Relaxed crystal structures

Mg6SeS5 (C2/m), relaxed in HSE06:
{"group": "C2/m", "cell": {"a": 6.42, "b": 11.119, "c": 6.418, "beta": 109.47}, "sites": [["Mg", "4i", 0.2573, 0, 0.7462], ["Mg", "8j", 0.2448, 0.3291, 0.7473], ["Se", "2a", 0, 0, 0], ["S", "2d", 0, 0.5, 0.5], ["S", "4g", 0, 0.3336, 0], ["S", "4h", 0, 0.1666, 0.5]]}

MgS2 (Pa-3), relaxed in HSE06:
{"group": "Pa-3", "cell": {"a": 6.101}, "sites": [["Mg", "4a", 0, 0, 0], ["S", "8c", 0.4015, 0.4015, 0.4015]]}

MgS5 (P42), relaxed in HSE06:
{"group": "P4_2", "cell": {"a": 8.931, "c": 6.648}, "sites": [["Mg", "2a", 0, 0, 0.25], ["S", "4d", 0.815, 0.9067, 0.003], ["S", "4d", 0.6646, 0.085, 0.0318], ["S", "2c", 0, 0.5, 0.7097]]}

Mg6SeS5 (P-4m2), relaxed in HSE06:
{"group": "P-4m2", "cell": {"a": 6.97, "c": 7.068}, "sites": [["Se", "1a", 0, 0, 0], ["S", "1d", 0, 0, 0.5], ["S", "4k", 0.2525, 0.5, 0.7478], ["Mg", "4j", 0.2549, 0, 0.259], ["Mg", "1b", 0.5, 0.5, 0], ["Mg", "1c", 0.5, 0.5, 0.5]]}

Mg8Se2S13 (R3), relaxed in HSE06:
{"group": "R3", "cell": {"a": 8.701, "c": 20.816}, "sites": [["Mg", "9b", 0.3588, 0.1771, 0.4113], ["Mg", "9b", 0.6685, 0.834, 0.5845], ["Mg", "3a", 0, 0, 0.248], ["Mg", "3a", 0, 0, 0.7495], ["Se", "3a", 0, 0, 0.5511], ["Se", "3a", 0, 0, 0.4395], ["S", "3a", 0, 0, 0.0254], ["S", "9b", 0.2715, 0.2347, 0.1835], ["S", "9b", 0.4011, 0.1028, 0.1509], ["S", "9b", 0.6006, 0.897, 0.3488], ["S", "9b", 0.7309, 0.7686, 0.3142]]}

Mg12SeS22 (P-3), relaxed in HSE06:
{"group": "P-3", "cell": {"a": 8.665, "c": 10.335}, "sites": [["Mg", "1a", 0, 0, 0], ["Mg", "2d", "1/3", "2/3", 0.3313], ["Mg", "3e", 0.5, 0, 0], ["Mg", "6g", 0.1632, 0.3266, 0.6576], ["Se", "1b", 0, 0, 0.5], ["S", "2d", "1/3", "2/3", 0.7321], ["S", "2d", "1/3", "2/3", 0.9336], ["S", "6g", 0.0331, 0.2642, 0.1377], ["S", "6g", 0.0666, 0.4376, 0.4647], ["S", "6g", 0.0987, 0.7048, 0.2033]]}

Mg12S23 (P3), relaxed in HSE06:
{"group": "P3", "cell": {"a": 8.637, "c": 10.389}, "sites": [["S", "1a", 0, 0, 0.053], ["Mg", "1a", 0, 0, 0.506], ["Mg", "1c", "2/3", "1/3", 0.8409], ["Mg", "1b", "1/3", "2/3", 0.1774], ["Mg", "3d", 0.3098, 0.156, 0.165], ["Mg", "3d", 0.66, 0.8307, 0.8467], ["Mg", "3d", -0.0023, 0.4998, 0.5067], ["S", "1c", "2/3", "1/3", 0.439], ["S", "1c", "2/3", "1/3", 0.2383], ["S", "1b", "1/3", "2/3", 0.7722], ["S", "1b", "1/3", "2/3", 0.5723], ["S", "3d", 0.7336, 0.7669, 0.3727], ["S", "3d", 0.6053, 0.901, 0.3065], ["S", "3d", 0.3945, 0.0986, 0.7119], ["S", "3d", 0.2626, 0.23, 0.6472], ["S", "3d", 0.0668, 0.4371, 0.0411], ["S", "3d", 0.9341, 0.5645, 0.9724]]}

Mg12SeS22 (P3), relaxed in HSE06:
{"group": "P3", "cell": {"a": 8.659, "c": 10.414}, "sites": [["S", "1a", 0, 0, 0.053], ["Mg", "1a", 0, 0, 0.506], ["Mg", "1c", "2/3", "1/3", 0.8405], ["Mg", "1b", "1/3", "2/3", 0.1779], ["Mg", "3d", 0.3034, 0.153, 0.1638], ["Mg", "3d", 0.6576, 0.83, 0.8454], ["Mg", "3d", 0.9977, 0.4998, 0.5073], ["S", "1c", "2/3", "1/3", 0.4475], ["Se", "1c", "2/3", "1/3", 0.234], ["S", "1b", "1/3", "2/3", 0.7708], ["S", "1b", "1/3", "2/3", 0.5713], ["S", "3d", 0.7336, 0.7669, 0.373], ["S", "3d", 0.606, 0.9012, 0.3068], ["S", "3d", 0.3937, 0.0984, 0.7127], ["S", "3d", 0.2624, 0.2294, 0.6474], ["S", "3d", 0.0681, 0.4377, 0.0403], ["S", "3d", 0.9349, 0.5643, 0.9717]]}

Mg12Se2S21 (P3), relaxed in PBEsol:
{"group": "P3", "cell": {"a": 8.638, "c": 10.307}, "sites": [["Se", "1a", 0, 0, 0.0153], ["Mg", "1a", 0, 0, 0.5058], ["Mg", "1c", "2/3", "1/3", 0.8371], ["Mg", "1b", "1/3", "2/3", 0.1769], ["Mg", "3d", 0.3134, 0.1572, 0.162], ["Mg", "3d", 0.6688, 0.8352, 0.847], ["Mg", "3d", 0.9992, 0.4998, 0.5069], ["S", "1c", "2/3", "1/3", 0.4494], ["Se", "1c", "2/3", "1/3", 0.2324], ["S", "1b", "1/3", "2/3", 0.7739], ["S", "1b", "1/3", "2/3", 0.5705], ["S", "3d", 0.736, 0.7673, 0.3702], ["S", "3d", 0.6067, 0.9028, 0.3034], ["S", "3d", 0.3933, 0.0977, 0.7114], ["S", "3d", 0.2628, 0.2313, 0.6439], ["S", "3d", 0.0687, 0.4376, 0.0414], ["S", "3d", 0.9331, 0.5625, 0.97]]}

Mg12Se2S21 (P3), relaxed in HSE06:
{"group": "P3", "cell": {"a": 8.686, "c": 10.372}, "sites": [["Se", "1a", 0, 0, 0.0242], ["Mg", "1a", 0, 0, 0.5058], ["Mg", "1c", "2/3", "1/3", 0.8381], ["Mg", "1b", "1/3", "2/3", 0.1762], ["Mg", "3d", 0.3131, 0.1574, 0.1623], ["Mg", "3d", 0.6648, 0.8332, 0.8465], ["Mg", "3d", 0.9989, 0.4998, 0.5068], ["S", "1c", "2/3", "1/3", 0.4479], ["Se", "1c", "2/3", "1/3", 0.2338], ["S", "1b", "1/3", "2/3", 0.7722], ["S", "1b", "1/3", "2/3", 0.5716], ["S", "3d", 0.735, 0.7681, 0.3703], ["S", "3d", 0.6066, 0.9013, 0.3044], ["S", "3d", 0.393, 0.0985, 0.7113], ["S", "3d", 0.2631, 0.23, 0.6452], ["S", "3d", 0.0677, 0.438, 0.0405], ["S", "3d", 0.9345, 0.5627, 0.9703]]}
